Relaxed crystal structures

Sr2CuMnO6 (Fm-3m), relaxed in r2SCAN:
{"group": "Fm-3m", "cell": {"a": 7.689}, "sites": [["Sr", "8c", 0.25, 0.25, 0.25], ["Mn", "4a", 0, 0, 0], ["Cu", "4b", 0.5, 0.5, 0.5], ["O", "24e", 0.2454, 0, 0]]}

Cu3MnO5 (P-1), relaxed in r2SCAN:
{"group": "P-1", "cell": {"a": 7.845, "b": 4.844, "c": 5.388, "alpha": 81.42, "beta": 106.89, "gamma": 74.26}, "sites": [["Cu", "1a", 0, 0, 0], ["Cu", "1b", 0, 0, 0.5], ["Cu", "2i", 0.4056, 0.7995, 0.019], ["Cu", "2i", 0.3862, 0.7871, 0.5147], ["Mn", "2i", 0.1986, 0.403, 0.0098], ["O", "2i", 0.0334, 0.2902, 0.2054], ["O", "2i", 0.2325, 0.6643, 0.2342], ["O", "2i", 0.1556, 0.1159, 0.8066], ["O", "2i", 0.4204, 0.0881, 0.2447], ["O", "2i", 0.3451, 0.5224, 0.8105]]}

CuMnO4 (C2/c), relaxed in r2SCAN:
{"group": "C2/c", "cell": {"a": 7.739, "b": 5.747, "c": 7.672, "beta": 96.07}, "sites": [["Cu", "4c", 0.25, 0.25, 0], ["Mn", "4e", 0, 0.4268, 0.25], ["O", "8f", 0.0245, 0.2642, 0.0789], ["O", "8f", 0.1738, 0.5893, 0.291]]}

Cu3MnO5 (P2/m), relaxed in r2SCAN:
{"group": "P2/m", "cell": {"a": 5.972, "b": 2.867, "c": 10.721, "beta": 94.85}, "sites": [["Mn", "1a", 0, 0, 0], ["Mn", "1e", 0.5, 0.5, 0], ["Cu", "2m", 0.6969, 0, 0.2648], ["Cu", "1g", 0.5, 0, 0.5], ["Cu", "2n", 0.1953, 0.5, 0.257], ["Cu", "1f", 0, 0.5, 0.5], ["O", "2n", 0.8029, 0.5, 0.98], ["O", "2m", 0.9927, 0, 0.1873], ["O", "2m", 0.5344, 0, 0.1114], ["O", "2m", 0.8035, 0, 0.4366], ["O", "2m", 0.389, 0, 0.329]]}

Cu3MnO5 (C2/m), relaxed in r2SCAN:
{"group": "C2/m", "cell": {"a": 5.403, "b": 14.009, "c": 5.113, "beta": 106.13}, "sites": [["Cu", "2a", 0, 0, 0], ["Cu", "2c", 0, 0, 0.5], ["Cu", "4g", 0, 0.1927, 0], ["Cu", "4f", 0.25, 0.25, 0.5], ["Mn", "4g", 0, 0.5964, 0], ["O", "4i", 0.4449, 0, 0.2157], ["O", "8j", 0.8649, 0.0964, 0.2003], ["O", "8j", 0.4438, 0.2054, 0.2347]]}

Cu3MnO5 (C2221), relaxed in r2SCAN:
{"group": "C222_1", "cell": {"a": 14.13, "b": 4.943, "c": 4.937}, "sites": [["Cu", "4a", 0.9906, 0, 0], ["Cu", "4a", 0.2128, 0, 0], ["Cu", "4a", 0.8086, 0, 0], ["Mn", "4a", 0.5947, 0, 0], ["O", "4b", 0, 0.3275, 0.25], ["O", "8c", 0.0995, 0.8247, 0.2259], ["O", "8c", 0.1981, 0.3365, 0.204]]}
